Relaxed surfaces of ZnAl2Se4 (Fd-3m)

Miller indices refer to the conventional cell with roughly a = 10.6 Å. A slab's termination, or an adsorbate's site, needn't be the most stable one. Unless it was free, the lattice is the bulk crystal's, which may come from another functional.

A (100) slab (16 Al, 32 Se and 8 Zn atoms), relaxed in r2SCAN+rVV10 with the first 26 atoms held:
56
Lattice="7.4633 0 0 0 14.9266 0 0 0 24.4947" pbc="T T F"
Se 1.735 1.866 10.836
Se 5.728 1.866 10.836
Se 1.735 9.329 10.836
Se 5.728 9.329 10.836
Al 0 0 10.928
Al 0 3.732 10.928
Al 0 7.463 10.928
Al 0 11.195 10.928
Se 1.735 5.597 11.02
Se 5.728 5.597 11.02
Se 1.735 13.061 11.02
Se 5.728 13.061 11.02
Zn 3.732 1.866 12.247
Zn 3.732 9.329 12.247
Se 0 3.862 13.474
Se 0 7.333 13.474
Se 0 11.325 13.474
Se 0 14.796 13.474
Al 1.866 5.597 13.567
Al 5.597 5.597 13.567
Al 1.866 13.061 13.567
Al 5.597 13.061 13.567
Se 3.732 3.862 13.659
Se 3.732 7.333 13.659
Se 3.732 11.325 13.659
Se 3.732 14.796 13.659
Se 3.732 3.678 7.921
Se 3.732 7.517 7.921
Zn 0 13.061 7.924
Se 3.732 0.244 7.977
Se 3.732 10.951 7.977
Se 0 0.349 8.184
Se 0 10.846 8.184
Se 0 3.562 8.315
Se 0 7.633 8.315
Al 2.021 2.032 8.457
Al 5.442 2.032 8.457
Al 2.021 9.163 8.457
Al 5.442 9.163 8.457
Zn 3.732 13.061 9.363
Zn 3.732 5.597 9.504
Zn 0 1.958 15.069
Zn 0 9.236 15.069
Al 3.732 0.428 15.995
Al 3.732 10.767 15.995
Al 3.732 3.843 16.061
Al 3.732 7.352 16.061
Se 1.968 5.597 16.188
Se 5.495 5.597 16.188
Se 2.212 13.061 16.249
Se 5.252 13.061 16.249
Zn 0 13.061 16.53
Se 2.001 1.96 16.559
Se 5.462 1.96 16.559
Se 2.001 9.235 16.559
Se 5.462 9.235 16.559

A (111) slab (24 Al, 48 Se and 12 Zn atoms), relaxed in r2SCAN+rVV10 with the first 34 atoms held:
84
Lattice="7.4633 0 0 0 12.9268 0 0 0 32.2213" pbc="T T F"
Al 0 2.154 13.064
Al 3.732 2.154 13.064
Al 5.597 5.386 13.064
Al 0 8.618 13.064
Al 3.732 8.618 13.064
Al 1.866 11.85 13.064
Se 5.597 3.232 14.428
Se 1.866 9.695 14.428
Se 0.13 0.075 14.534
Se 3.601 0.075 14.534
Se 1.866 3.081 14.534
Se 3.862 6.539 14.534
Se 7.333 6.539 14.534
Se 5.597 9.545 14.534
Zn 1.866 5.386 15.349
Zn 5.597 11.85 15.349
Al 1.866 1.077 16.111
Al 5.597 7.541 16.111
Zn 5.597 3.232 16.872
Zn 1.866 9.695 16.872
Se 0.13 2.079 17.687
Se 3.601 2.079 17.687
Se 5.597 5.537 17.687
Se 3.862 8.543 17.687
Se 7.333 8.543 17.687
Se 1.866 12 17.687
Se 1.866 5.386 17.794
Se 5.597 11.85 17.794
Al 0 0 19.158
Al 3.732 0 19.158
Al 1.866 3.232 19.158
Al 0 6.463 19.158
Al 3.732 6.463 19.158
Al 5.597 9.695 19.158
Se 7.203 8.514 8.038
Se 3.565 2.018 8.145
Se 7.414 2.092 8.154
Se 5.463 5.351 8.203
Se 1.735 11.608 8.342
Se 3.416 8.597 8.403
Se 1.785 5.468 8.61
Se 5.814 11.788 8.597
Al 5.498 1.129 9.118
Al 3.683 4.148 9.134
Al 7.305 4.228 9.139
Al 3.764 10.782 9.077
Zn 1.732 0.852 9.301
Zn 5.46 7.62 9.285
Al 1.283 9.325 9.502
Zn 1.848 5.544 11.108
Zn 5.791 11.789 11.116
Se 5.593 1.219 11.593
Se 3.809 4.23 11.609
Se 7.346 4.249 11.611
Se 1.838 7.811 11.603
Se 0.267 10.609 11.586
Se 3.713 10.754 11.636
Se 1.849 1.074 11.725
Se 5.577 7.524 11.731
Se 1.849 1.081 20.496
Se 5.577 7.557 20.491
Se 5.593 0.936 20.628
Se 3.713 4.327 20.585
Se 0.267 4.472 20.635
Se 1.838 7.27 20.619
Se 7.346 10.832 20.61
Se 3.809 10.851 20.612
Zn 5.791 3.292 21.105
Zn 1.848 9.537 21.114
Al 1.283 5.756 22.719
Zn 1.732 1.303 22.92
Zn 5.46 7.461 22.936
Al 5.498 1.026 23.103
Al 3.764 4.3 23.144
Al 3.683 10.933 23.087
Al 7.305 10.853 23.082
Se 5.814 3.293 23.624
Se 1.785 9.613 23.611
Se 3.416 6.485 23.818
Se 1.735 3.474 23.879
Se 5.463 9.73 24.018
Se 3.565 0.137 24.076
Se 7.414 0.062 24.067
Se 7.203 6.567 24.183
